Relaxed crystal structures

CsAuO2 (Cmcm), relaxed in r2SCAN:
{"group": "Cmcm", "cell": {"a": 6.662, "b": 10.198, "c": 5.781}, "sites": [["Au", "4a", 0, 0, 0], ["Cs", "4c", 0, 0.3416, 0.25], ["O", "8g", 0.1947, 0.0525, 0.25]]}

RbAuO2 (Cmcm), relaxed in r2SCAN:
{"group": "Cmcm", "cell": {"a": 6.48, "b": 9.498, "c": 5.781}, "sites": [["Au", "4a", 0, 0, 0], ["Rb", "4c", 0, 0.3437, 0.25], ["O", "8g", 0.1999, 0.0565, 0.25]]}

CsAuO2 (C2/c), relaxed in r2SCAN:
{"group": "C2/c", "cell": {"a": 7.158, "b": 9.893, "c": 5.947, "beta": 107.95}, "sites": [["Au", "4a", 0, 0, 0], ["Cs", "4e", 0, 0.3471, 0.25], ["O", "8f", 0.1908, 0.0396, 0.3208]]}

KAuO2 (C2/c), relaxed in r2SCAN:
{"group": "C2/c", "cell": {"a": 6.771, "b": 8.504, "c": 5.923, "beta": 110.36}, "sites": [["Au", "4a", 0, 0, 0], ["K", "4e", 0, 0.3593, 0.25], ["O", "8f", 0.2043, 0.0487, 0.3311]]}

NaAuO2 (C2/c), relaxed in r2SCAN:
{"group": "C2/c", "cell": {"a": 6.271, "b": 7.084, "c": 5.876, "beta": 111.71}, "sites": [["Au", "4a", 0, 0, 0], ["Na", "4e", 0, 0.3807, 0.25], ["O", "8f", 0.2225, 0.065, 0.3375]]}
